Relaxed structures: GaAs0.125P0.875/Al0.8125Ga0.1875As0.875P0.125 on GaAs(001)

Each layer is strained to the substrate's lattice, and an alloy is one quasirandom cell.

A superlattice of the two layers (Al19As25Ga29P23), relaxed in r2SCAN:
96
Lattice="7.9917 0 0 0 7.9917 0 0 0 32.7495" pbc="T T T"
Ga 7.988 4.052 0.633
Ga 7.947 7.936 0.59
Ga 4.044 7.989 0.647
Ga 3.999 4.002 0.687
P 1.979 4.017 1.975
P 6.012 4.016 1.978
As 1.981 7.974 1.971
P 6.014 7.974 1.976
Ga 1.94 2.043 3.298
Ga 6.051 2.001 3.267
Ga 5.999 5.992 3.323
Ga 1.993 5.952 3.354
As 4.001 2.004 4.625
P 4.001 5.987 4.648
P 7.985 2.006 4.651
P 7.986 5.987 4.656
Ga 4.002 4.036 5.996
Ga 7.985 3.999 5.973
Ga 0.001 7.99 5.963
Ga 3.995 7.952 5.987
P 1.994 4.002 7.293
P 5.998 4.002 7.29
P 1.994 7.986 7.291
P 5.998 7.986 7.288
Ga 1.999 1.997 8.603
Ga 5.993 2.004 8.591
Ga 1.993 5.995 8.611
Ga 5.999 5.987 8.6
P 4.004 2.003 9.912
P 7.984 2.003 9.91
P 4.004 5.989 9.914
P 7.984 5.988 9.912
Ga 4.042 0.002 11.213
Ga 3.999 3.994 11.24
Ga 7.988 4.001 11.232
Ga 7.948 7.986 11.203
P 1.992 4 12.552
P 5.999 3.999 12.554
As 1.993 7.989 12.56
P 6.001 7.988 12.561
Ga 1.957 2.046 13.898
Ga 6.032 2.003 13.864
Ga 1.996 5.946 13.919
Ga 5.996 5.987 13.886
P 7.983 2.008 15.236
P 4.003 5.982 15.226
P 7.985 5.982 15.225
As 4.003 2.008 15.261
Al 0 7.983 16.529
Al 7.985 4.003 16.555
Al 4.003 4.056 16.611
Al 3.995 7.93 16.585
As 1.979 4.011 17.991
As 6.012 4.011 17.992
As 1.979 7.975 17.968
As 6.012 7.975 17.966
Al 1.993 1.986 19.374
Al 5.999 1.992 19.366
Ga 1.943 6.004 19.425
Ga 6.049 5.998 19.416
As 4.001 1.985 20.777
As 7.987 1.986 20.786
As 4.003 6.004 20.784
P 7.984 6.004 20.804
Al 7.988 4.036 22.14
Al 3.999 3.995 22.169
Al 4.039 7.989 22.208
Al 7.95 7.952 22.179
As 1.99 3.998 23.562
As 6.001 4.001 23.567
As 1.992 7.988 23.559
P 6.001 7.986 23.563
Al 6 1.954 24.934
Al 5.993 6.038 24.936
Al 1.993 1.994 24.972
Ga 1.998 5.998 24.977
As 4.005 1.988 26.372
As 7.983 1.988 26.371
As 4.008 6.004 26.371
As 7.98 6.004 26.371
Al 4 4.005 27.777
Al 7.987 3.998 27.769
Al 0.001 7.99 27.794
Al 3.994 7.984 27.801
As 1.992 4 29.188
As 5.999 4.001 29.183
As 1.993 7.989 29.212
As 5.999 7.987 29.209
Al 1.997 2.004 30.608
Al 5.995 2.011 30.596
Ga 1.954 5.99 30.635
Ga 6.036 5.981 30.623
As 4.004 2.011 32.008
As 7.984 2.011 32.004
As 4.003 5.984 32.003
P 7.983 5.983 31.983
